Relaxed structures from a DFT study of MoHCp adsorbed on Si-terminated tetragonal MoSi2(112)

They can include metastable forms and reference structures, such as a clean host or a free molecule. Learned potentials proposed many of the starting structures, and made any amorphous part.

A slab (C5H6Mo25Si60), relaxed in rev-vdW-DF2 with the first 48 atoms held:
96
Lattice="12.8556 0 0 -3.222 9.6417 0 0 0 25" pbc="T T F"
Si 3.178 3.18 6
Si 9.606 3.18 6
Si -0.039 6.394 6
Si 6.389 6.394 6
Si 3.172 9.608 6
Si 9.6 9.608 6
Si 5.609 2.397 6.673
Si 12.036 2.397 6.673
Si 2.392 5.611 6.673
Si 8.82 5.611 6.673
Si -0.825 8.825 6.673
Si 5.603 8.825 6.673
Mo 1.581 1.583 7.321
Mo 8.009 1.583 7.321
Mo 4.793 4.797 7.321
Mo 11.22 4.797 7.321
Mo 1.576 8.011 7.321
Mo 8.004 8.011 7.321
Si 3.982 0.769 7.968
Si 10.41 0.769 7.968
Si 0.765 3.983 7.968
Si 7.193 3.983 7.968
Si 3.977 7.197 7.968
Si 10.404 7.197 7.968
Si 3.196 3.199 8.641
Si 9.624 3.199 8.641
Si -0.02 6.413 8.641
Si 6.407 6.413 8.641
Si 3.191 9.627 8.641
Si 9.619 9.627 8.641
Mo 5.597 2.385 9.289
Mo 12.024 2.385 9.289
Mo 2.38 5.599 9.289
Mo 8.808 5.599 9.289
Mo -0.836 8.813 9.289
Mo 5.591 8.813 9.289
Si 1.57 1.571 9.937
Si 7.997 1.571 9.937
Si 4.781 4.785 9.937
Si 11.209 4.785 9.937
Si 1.564 7.999 9.937
Si 7.992 7.999 9.937
Si 4 0.787 10.609
Si 10.428 0.787 10.609
Si 0.784 4.001 10.609
Si 7.212 4.001 10.609
Si 3.995 7.215 10.609
Si 10.423 7.215 10.609
Mo 3.185 3.188 11.247
Mo 9.623 3.183 11.256
Mo -0.02 6.409 11.287
Mo 6.396 6.401 11.306
Mo 3.182 9.63 11.279
Mo 9.606 9.611 11.258
Si 5.612 2.397 11.839
Si 12.033 2.398 11.846
Si 2.393 5.607 11.837
Si 8.817 5.6 11.865
Si -0.825 8.825 11.855
Si 5.57 8.842 11.854
Si 4.777 4.787 12.598
Si 8.053 8.015 12.648
Si 1.571 1.558 12.702
Si 11.221 4.779 12.739
Si 1.591 8.017 12.74
Si 8.017 1.57 12.767
Mo 4.006 0.809 13.165
Mo 10.466 0.814 13.17
Mo 0.796 3.999 13.158
Mo 7.234 4.014 13.178
Mo -2.416 7.236 13.178
Mo 4.009 7.227 13.206
Si 3.149 3.144 13.866
Si 9.64 3.157 13.852
Si -0.018 6.411 13.878
Si 3.216 9.603 13.893
Si 9.632 9.59 13.86
Si 6.475 6.288 14.007
Si -0.626 2.33 14.335
Si 5.645 2.444 14.294
Si 2.428 5.577 14.294
Si 5.971 8.658 14.287
Si 9.046 5.514 14.36
Si -0.729 8.861 14.351
H 4.6 6.585 14.932
Mo 4.686 4.78 15.195
H 3.259 2.838 17.058
C 3.917 3.704 17.095
C 5.348 3.671 17.132
H 5.966 2.777 17.167
C 5.824 5.018 17.211
C 3.506 5.072 17.174
C 4.687 5.879 17.24
H 6.865 5.329 17.258
H 2.481 5.427 17.258
H 4.714 6.965 17.308

A slab (C5H6Mo25Si60), relaxed in rev-vdW-DF2 with the first 48 atoms held:
96
Lattice="12.8556 0 0 -3.222 9.6417 0 0 0 25" pbc="T T F"
Si 3.178 3.18 6
Si 9.606 3.18 6
Si -0.039 6.394 6
Si 6.389 6.394 6
Si 3.172 9.608 6
Si 9.6 9.608 6
Si 5.609 2.397 6.673
Si 12.036 2.397 6.673
Si 2.392 5.611 6.673
Si 8.82 5.611 6.673
Si -0.825 8.825 6.673
Si 5.603 8.825 6.673
Mo 1.581 1.583 7.321
Mo 8.009 1.583 7.321
Mo 4.793 4.797 7.321
Mo 11.22 4.797 7.321
Mo 1.576 8.011 7.321
Mo 8.004 8.011 7.321
Si 3.982 0.769 7.968
Si 10.41 0.769 7.968
Si 0.765 3.983 7.968
Si 7.193 3.983 7.968
Si 3.977 7.197 7.968
Si 10.404 7.197 7.968
Si 3.196 3.199 8.641
Si 9.624 3.199 8.641
Si -0.02 6.413 8.641
Si 6.407 6.413 8.641
Si 3.191 9.627 8.641
Si 9.619 9.627 8.641
Mo 5.597 2.385 9.289
Mo 12.024 2.385 9.289
Mo 2.38 5.599 9.289
Mo 8.808 5.599 9.289
Mo -0.836 8.813 9.289
Mo 5.591 8.813 9.289
Si 1.57 1.571 9.937
Si 7.997 1.571 9.937
Si 4.781 4.785 9.937
Si 11.209 4.785 9.937
Si 1.564 7.999 9.937
Si 7.992 7.999 9.937
Si 4 0.787 10.609
Si 10.428 0.787 10.609
Si 0.784 4.001 10.609
Si 7.212 4.001 10.609
Si 3.995 7.215 10.609
Si 10.423 7.215 10.609
Mo 3.18 9.616 11.249
Mo 3.192 3.19 11.275
Mo 9.613 3.19 11.313
Mo -0.036 6.399 11.252
Mo 6.397 6.424 11.283
Mo 9.616 9.614 11.261
Si 5.604 2.399 11.836
Si 2.393 5.609 11.847
Si 5.592 8.83 11.836
Si 12.058 2.361 11.851
Si 8.813 5.605 11.866
Si -0.818 8.825 11.854
Si 7.999 1.569 12.603
Si -1.621 4.851 12.646
Si 1.544 7.998 12.725
Si 8.008 8.03 12.703
Si 1.564 1.589 12.781
Si 4.781 4.795 12.753
Mo 4.03 0.793 13.169
Mo 10.444 0.799 13.203
Mo 0.804 4.035 13.164
Mo 7.217 4.02 13.178
Mo -2.414 7.236 13.169
Mo 3.997 7.225 13.156
Si 12.792 0.011 13.879
Si 3.185 3.215 13.87
Si -0.053 6.433 13.857
Si 6.386 6.413 13.873
Si 3.142 9.568 13.87
Si 9.493 3.262 14.022
Si 5.684 2.401 14.293
Si 11.861 2.77 14.28
Si 2.351 5.762 14.337
Si 5.579 8.851 14.296
Si -0.889 9.011 14.342
Si 8.762 5.815 14.356
H 9.821 1.334 14.941
Mo 8.008 1.464 15.2
H 6.083 0.02 17.068
C 6.943 0.685 17.103
C 6.898 2.115 17.14
C 8.316 0.286 17.177
C 9.112 1.474 17.242
C 8.241 2.602 17.214
H 5.999 2.725 17.177
H 10.197 1.51 17.309
H 8.544 3.646 17.26
H 5.458 8.906 17.26

A slab (C5H6Mo25Si60), relaxed in rev-vdW-DF2 with the first 48 atoms held:
96
Lattice="12.8556 0 0 -3.222 9.6417 0 0 0 25" pbc="T T F"
Si 3.178 3.18 6
Si 9.606 3.18 6
Si -0.039 6.394 6
Si 6.389 6.394 6
Si 3.172 9.608 6
Si 9.6 9.608 6
Si 5.609 2.397 6.673
Si 12.036 2.397 6.673
Si 2.392 5.611 6.673
Si 8.82 5.611 6.673
Si -0.825 8.825 6.673
Si 5.603 8.825 6.673
Mo 1.581 1.583 7.321
Mo 8.009 1.583 7.321
Mo 4.793 4.797 7.321
Mo 11.22 4.797 7.321
Mo 1.576 8.011 7.321
Mo 8.004 8.011 7.321
Si 3.982 0.769 7.968
Si 10.41 0.769 7.968
Si 0.765 3.983 7.968
Si 7.193 3.983 7.968
Si 3.977 7.197 7.968
Si 10.404 7.197 7.968
Si 3.196 3.199 8.641
Si 9.624 3.199 8.641
Si -0.02 6.413 8.641
Si 6.407 6.413 8.641
Si 3.191 9.627 8.641
Si 9.619 9.627 8.641
Mo 5.597 2.385 9.289
Mo 12.024 2.385 9.289
Mo 2.38 5.599 9.289
Mo 8.808 5.599 9.289
Mo -0.836 8.813 9.289
Mo 5.591 8.813 9.289
Si 1.57 1.571 9.937
Si 7.997 1.571 9.937
Si 4.781 4.785 9.937
Si 11.209 4.785 9.937
Si 1.564 7.999 9.937
Si 7.992 7.999 9.937
Si 4 0.787 10.609
Si 10.428 0.787 10.609
Si 0.784 4.001 10.609
Si 7.212 4.001 10.609
Si 3.995 7.215 10.609
Si 10.423 7.215 10.609
Mo 9.613 3.188 11.249
Mo 3.194 3.186 11.261
Mo -0.031 6.404 11.313
Mo 6.403 6.404 11.275
Mo 3.176 9.613 11.252
Mo 9.608 9.638 11.283
Si 12.025 2.402 11.836
Si 8.815 5.613 11.836
Si 5.605 8.823 11.847
Si 5.615 2.397 11.854
Si 2.414 5.575 11.851
Si -0.831 8.819 11.866
Si 11.209 4.782 12.602
Si 1.59 8.066 12.646
Si 1.586 1.603 12.703
Si 7.977 1.57 12.725
Si 4.774 4.803 12.78
Si 7.993 8.008 12.753
Mo 4.019 0.808 13.17
Mo 10.43 0.797 13.157
Mo 0.799 4.013 13.203
Mo 7.242 4.007 13.169
Mo 4.016 7.249 13.165
Mo 10.429 7.234 13.178
Si 6.38 0.006 13.857
Si 9.575 3.139 13.87
Si 3.147 3.226 13.88
Si 6.396 6.428 13.871
Si 9.597 9.627 13.873
Si -0.151 6.477 14.021
Si 12.012 2.425 14.296
Si 5.543 2.585 14.342
Si 8.895 5.616 14.293
Si 2.217 5.985 14.281
Si 5.56 8.978 14.336
Si -0.884 9.032 14.356
H 0.173 4.561 14.938
Mo 11.215 4.678 15.2
H 9.347 3.155 17.064
C 10.176 3.858 17.1
C 10.067 5.284 17.134
C 11.565 3.521 17.18
C -0.547 4.743 17.246
C -1.468 5.831 17.211
H 9.141 5.853 17.171
H 11.975 2.517 17.267
H 0.535 4.829 17.317
H -1.212 6.887 17.253

A slab (C5H6Mo25Si60), relaxed in rev-vdW-DF2 with the first 48 atoms held:
96
Lattice="12.8556 0 0 -3.222 9.6417 0 0 0 25" pbc="T T F"
Si 3.178 3.18 6
Si 9.606 3.18 6
Si -0.039 6.394 6
Si 6.389 6.394 6
Si 3.172 9.608 6
Si 9.6 9.608 6
Si 5.609 2.397 6.673
Si 12.036 2.397 6.673
Si 2.392 5.611 6.673
Si 8.82 5.611 6.673
Si -0.825 8.825 6.673
Si 5.603 8.825 6.673
Mo 1.581 1.583 7.321
Mo 8.009 1.583 7.321
Mo 4.793 4.797 7.321
Mo 11.22 4.797 7.321
Mo 1.576 8.011 7.321
Mo 8.004 8.011 7.321
Si 3.982 0.769 7.968
Si 10.41 0.769 7.968
Si 0.765 3.983 7.968
Si 7.193 3.983 7.968
Si 3.977 7.197 7.968
Si 10.404 7.197 7.968
Si 3.196 3.199 8.641
Si 9.624 3.199 8.641
Si -0.02 6.413 8.641
Si 6.407 6.413 8.641
Si 3.191 9.627 8.641
Si 9.619 9.627 8.641
Mo 5.597 2.385 9.289
Mo 12.024 2.385 9.289
Mo 2.38 5.599 9.289
Mo 8.808 5.599 9.289
Mo -0.836 8.813 9.289
Mo 5.591 8.813 9.289
Si 1.57 1.571 9.937
Si 7.997 1.571 9.937
Si 4.781 4.785 9.937
Si 11.209 4.785 9.937
Si 1.564 7.999 9.937
Si 7.992 7.999 9.937
Si 4 0.787 10.609
Si 10.428 0.787 10.609
Si 0.784 4.001 10.609
Si 7.212 4.001 10.609
Si 3.995 7.215 10.609
Si 10.423 7.215 10.609
Mo 3.193 3.182 11.258
Mo 9.615 3.188 11.254
Mo -0.028 6.4 11.297
Mo 6.407 6.405 11.283
Mo 3.178 9.614 11.258
Mo 9.614 9.637 11.292
Si 5.605 2.402 11.847
Si 12.019 2.414 11.84
Si 8.825 5.607 11.836
Si -0.841 8.827 11.85
Si 2.395 5.605 11.854
Si 5.6 8.827 11.853
Si 11.219 4.772 12.612
Si 1.612 1.579 12.709
Si 8.005 1.559 12.702
Si 1.607 8.003 12.683
Si 8.013 8.004 12.723
Si 4.794 4.779 12.76
Mo 4.03 0.811 13.173
Mo 10.436 0.808 13.162
Mo 0.804 4.017 13.177
Mo 7.237 4.008 13.167
Mo 4.014 7.236 13.179
Mo 10.439 7.209 13.165
Si 9.591 3.127 13.887
Si 3.215 3.166 13.86
Si 6.426 6.396 13.877
Si 9.635 9.538 13.899
Si 3.209 9.582 13.858
Si -0.042 6.307 13.993
Si -0.587 2.277 14.298
Si 5.825 2.314 14.328
Si 8.945 5.546 14.299
Si 2.551 5.561 14.334
Si -0.528 8.687 14.289
Si 5.759 8.809 14.343
Mo 11.188 4.815 15.27
H 11.516 3.075 15.584
H -2.317 7.463 16.655
C -2.003 6.455 16.91
H 0.237 6.616 16.913
C -0.655 6.005 17.03
C 9.976 5.357 17.196
H 8.891 5.401 17.26
C -0.69 4.621 17.354
H 0.176 3.982 17.506
C 10.785 4.219 17.463
H 10.427 3.23 17.737
